Relaxed point defects in Nb3Zr13N16 (Pm-3m)

Each is one defect in a periodic cell, named by the atoms that it adds and removes. Nearby atoms may have rearranged, and its site needn't be the most stable one. Unless it was free, the lattice is the bulk crystal's, which may come from another functional.

One N vacancy (N31Nb6Zr26), relaxed in PBEsol:
63
Lattice="9.0405 0 0 0 9.0405 0 0 0 9.0405" pbc="T T T"
Nb 2.154 0 0
N 4.52 0 0
Nb 6.887 0 0
Nb 0 2.154 0
N 2.238 2.238 0
Zr 4.52 2.235 0
N 6.802 2.238 0
N 0 4.52 0
Zr 2.235 4.52 0
N 4.52 4.52 0
Zr 6.806 4.52 0
N 2.238 6.802 0
Zr 4.52 6.806 0
N 6.802 6.802 0
Nb 0 6.887 0
Nb 0 0 2.154
N 2.238 0 2.238
Zr 4.52 0 2.235
N 6.802 0 2.238
N 0 2.238 2.238
Zr 2.236 2.236 2.236
Zr 6.804 2.236 2.236
Zr 0 4.52 2.235
Zr 4.52 4.52 2.249
N 0 6.802 2.238
Zr 2.236 6.804 2.236
Zr 6.804 6.804 2.236
N 4.52 2.258 2.258
N 2.258 4.52 2.258
N 6.783 4.52 2.258
N 4.52 6.783 2.258
N 0 0 4.52
Zr 2.235 0 4.52
N 4.52 0 4.52
Zr 6.806 0 4.52
Zr 0 2.235 4.52
Zr 4.52 2.249 4.52
N 2.258 2.258 4.52
N 6.783 2.258 4.52
N 0 4.52 4.52
Zr 2.249 4.52 4.52
N 4.52 4.52 4.52
Zr 6.792 4.52 4.52
Zr 0 6.806 4.52
N 2.258 6.783 4.52
Zr 4.52 6.792 4.52
N 6.783 6.783 4.52
N 2.238 0 6.802
Zr 4.52 0 6.806
N 6.802 0 6.802
N 0 2.238 6.802
Zr 2.236 2.236 6.804
Zr 6.804 2.236 6.804
N 4.52 2.258 6.783
Zr 0 4.52 6.806
N 2.258 4.52 6.783
Zr 4.52 4.52 6.792
N 6.783 4.52 6.783
N 0 6.802 6.802
Zr 2.236 6.804 6.804
N 4.52 6.783 6.783
Zr 6.804 6.804 6.804
Nb 0 0 6.887
